Relaxed surfaces of AlF3 (Pmmn)

Miller indices refer to the conventional cell with roughly a = 17.5 Å, b = 7.1 Å, c = 6.9 Å. A slab's termination, or an adsorbate's site, needn't be the most stable one. Unless it was free, the lattice is the bulk crystal's, which may come from another functional.

A (110) slab (32 Al and 96 F atoms), relaxed in r2SCAN with the first 62 atoms held:
128
Lattice="6.9288 0 0 0 18.8718 0 0 0 28.3211" pbc="T T F"
F 2.865 2.645 11.263
F 4.064 12.08 11.263
F 6.659 7.576 11.377
F 0.27 17.011 11.377
F 3.614 7.181 11.537
F 3.314 16.617 11.537
F 0.573 2.789 11.62
F 6.356 12.225 11.62
Al 1.717 1.413 11.963
Al 5.212 10.849 11.963
F 2.996 0.182 12.223
F 3.933 9.617 12.223
F 2.022 4.727 12.533
F 4.906 14.163 12.533
F 0.425 0.355 12.62
F 6.504 9.791 12.62
F 1.732 8.433 12.711
F 5.197 17.869 12.711
Al 0 8.1 13.079
Al 3.464 8.1 13.079
Al 0 17.536 13.079
Al 3.464 17.536 13.079
F 5.197 7.767 13.448
F 1.732 17.203 13.448
F 0.425 6.409 13.539
F 6.504 15.845 13.539
F 2.022 2.038 13.625
F 4.906 11.473 13.625
F 2.996 6.583 13.936
F 3.933 16.019 13.936
Al 1.717 5.351 14.196
Al 5.212 14.787 14.196
F 0.573 3.975 14.539
F 6.356 13.411 14.539
F 3.314 9.02 14.622
F 3.614 18.456 14.622
F 0.27 8.625 14.782
F 6.659 18.061 14.782
F 2.865 4.12 14.896
F 4.064 13.556 14.896
Al 1.717 2.749 15.253
Al 5.212 12.185 15.253
F 0.425 1.532 15.519
F 6.504 10.968 15.519
F 1.414 6.041 15.831
F 5.515 15.477 15.831
F 2.996 1.685 15.925
F 3.933 11.121 15.925
F 5.197 8.94 16.337
F 1.732 18.376 16.337
Al 0 0 16.369
Al 3.464 0 16.369
F 5.197 0.496 16.401
Al 0 9.436 16.369
Al 3.464 9.436 16.369
F 1.732 9.932 16.401
F 2.996 7.751 16.812
F 3.933 17.187 16.812
F 1.414 3.395 16.906
F 5.515 12.831 16.906
F 0.425 7.903 17.218
F 6.504 17.339 17.218
F 1.531 3.246 6.326
F 5.398 12.681 6.326
F 4.891 8.628 7.092
F 2.038 18.064 7.092
Al 2.181 2.79 7.764
Al 4.748 12.226 7.764
F 0.81 1.411 7.977
F 3.465 3.864 8.018
F 6.119 10.847 7.977
F 3.464 13.3 8.018
F 3.09 1.331 8.332
F 3.839 10.766 8.332
Al 1.793 0.058 8.492
Al 5.136 9.494 8.492
F 6.559 8.262 8.943
F 0.37 17.698 8.943
F 1.353 3.446 9.262
F 3.885 8.318 9.334
F 5.576 12.882 9.262
F 3.044 17.754 9.334
F 1.748 7.009 9.451
F 5.181 16.445 9.451
F 5.226 6.216 9.582
F 1.703 15.652 9.582
Al 3.51 6.724 9.849
Al 6.909 6.835 9.828
Al 3.418 16.159 9.849
Al 0.019 16.271 9.828
F 1.498 0.659 10.324
F 3.044 5.096 10.291
F 5.431 10.095 10.324
F 3.884 14.532 10.291
F 0.423 5.287 10.574
F 6.506 14.722 10.574
Al 1.72 3.998 10.88
Al 5.209 13.434 10.88
Al 1.737 6.776 17.604
Al 5.191 16.211 17.604
F 2.851 5.313 17.894
F 4.077 14.749 17.894
F 0.244 0.819 17.95
F 6.685 10.255 17.95
F 3.381 0.497 18.131
F 3.548 9.933 18.131
F 0.568 5.462 18.282
F 6.361 14.897 18.282
Al 1.675 4.12 18.443
Al 5.254 13.556 18.443
F 5.232 1.875 19.115
F 2.999 3.141 19.073
F 2.027 7.424 19.128
F 1.697 11.311 19.115
F 3.93 12.577 19.073
F 4.901 16.86 19.128
F 0.482 3.174 19.371
F 6.446 12.61 19.371
Al 0.008 1.425 19.594
Al 3.519 1.487 19.613
Al 3.41 10.923 19.613
Al 6.921 10.861 19.594
F 1.766 1.128 19.835
F 5.162 10.564 19.835
F 6.491 0.558 20.903
F 0.438 9.994 20.903
F 3.845 1.422 21.215
F 3.084 10.858 21.215

A (010) slab (32 Al and 96 F atoms), relaxed in r2SCAN with the first 56 atoms held:
128
Lattice="6.9288 0 0 0 17.4851 0 0 0 28.121" pbc="T T F"
F 5.197 0.448 12.069
F 2.996 1.728 12.062
F 2.865 4.371 12.1
F 2.996 7.014 12.062
F 5.197 8.295 12.069
F 6.504 10.482 12.075
F 6.356 13.114 12.086
F 6.504 15.746 12.075
Al 0 0 12.285
Al 3.464 0 12.285
Al 1.717 2.967 12.285
Al 1.717 5.776 12.285
Al 0 8.743 12.285
Al 3.464 8.743 12.285
Al 5.212 11.709 12.286
Al 5.212 14.518 12.286
F 0.425 1.74 12.496
F 0.573 4.371 12.485
F 0.425 7.003 12.496
F 1.732 9.19 12.502
F 3.933 10.471 12.508
F 4.064 13.114 12.471
F 3.933 15.757 12.508
F 1.732 17.038 12.502
F 3.614 0.272 14.061
F 2.022 2.92 14.061
F 2.022 5.823 14.061
F 3.614 8.471 14.061
F 6.659 8.897 14.061
F 5.515 11.686 14.061
F 5.515 14.542 14.061
F 6.659 17.33 14.061
F 0.425 1.74 15.625
F 0.573 4.371 15.636
F 0.425 7.003 15.625
F 1.732 9.19 15.619
F 3.933 10.471 15.613
F 3.933 15.757 15.613
F 1.732 17.038 15.619
F 4.064 13.114 15.65
Al 0 0 15.836
Al 3.464 0 15.836
Al 1.717 2.967 15.836
Al 1.717 5.776 15.836
Al 0 8.743 15.836
Al 3.464 8.743 15.836
Al 5.212 11.709 15.835
Al 5.212 14.518 15.835
F 2.865 4.371 16.021
F 6.504 10.482 16.046
F 6.356 13.114 16.035
F 6.504 15.746 16.046
F 5.197 0.448 16.052
F 2.996 1.728 16.059
F 2.996 7.014 16.059
F 5.197 8.295 16.052
F 6.636 8.81 6.92
F 3.563 0.475 7.045
F 5.632 14.251 7.037
F 6.715 17.275 7.017
F 0.724 4.378 8.282
F 4.042 10.379 8.308
F 0.539 1.825 8.41
F 0.493 6.934 8.43
F 1.815 9.162 8.415
F 2.995 7.007 8.545
F 4.075 12.958 8.53
F 3.997 15.733 8.526
Al 6.917 8.735 8.56
Al 5.302 14.542 8.642
Al 0.034 17.41 8.648
Al 3.554 17.481 8.641
F 1.795 17.086 8.677
F 2.903 4.427 8.771
Al 1.722 5.762 8.792
Al 3.476 8.775 8.802
F 6.472 10.479 8.824
Al 1.756 2.911 8.857
F 5.133 8.209 8.881
Al 5.211 11.724 8.881
F 5.262 0.455 9.042
F 3.091 1.892 9.047
F 6.387 12.977 9.065
F 6.578 15.687 9.093
F 0.239 8.588 10.415
F 0.286 0.229 10.528
F 1.348 3.1 10.529
F 1.465 5.836 10.493
F 3.28 8.977 10.504
F 4.911 14.465 10.504
F 3.367 17.263 10.524
F 4.815 11.492 10.551
F 0.215 0.008 17.643
F 1.419 2.845 17.627
F 1.401 5.801 17.609
F 0.311 8.623 17.555
F 3.303 9.023 17.606
F 4.922 14.774 17.616
F 3.331 17.065 17.608
F 5.005 11.757 17.655
F 3.01 1.608 19.064
F 2.877 4.345 19.133
F 2.955 7.066 19.083
F 5.223 8.361 19.155
Al 6.915 0.033 19.349
Al 6.927 8.723 19.256
F 6.321 13.282 19.259
Al 5.125 14.521 19.31
Al 3.397 17.454 19.29
F 6.465 10.458 19.35
F 5.141 0.388 19.506
Al 1.737 3.03 19.486
F 0.551 4.345 19.534
Al 1.735 5.801 19.485
Al 3.428 8.749 19.502
F 3.813 10.555 19.486
Al 5.144 11.685 19.532
F 3.969 13.266 19.528
F 0.319 1.672 19.604
F 0.359 7.052 19.602
F 6.411 15.812 19.647
F 1.628 9.209 19.66
F 3.914 15.806 19.825
F 1.7 17.041 19.773
F 2.065 2.602 21.072
F 1.993 5.793 21.125
F 3.672 8.601 21.138
F 5.363 11.943 21.165
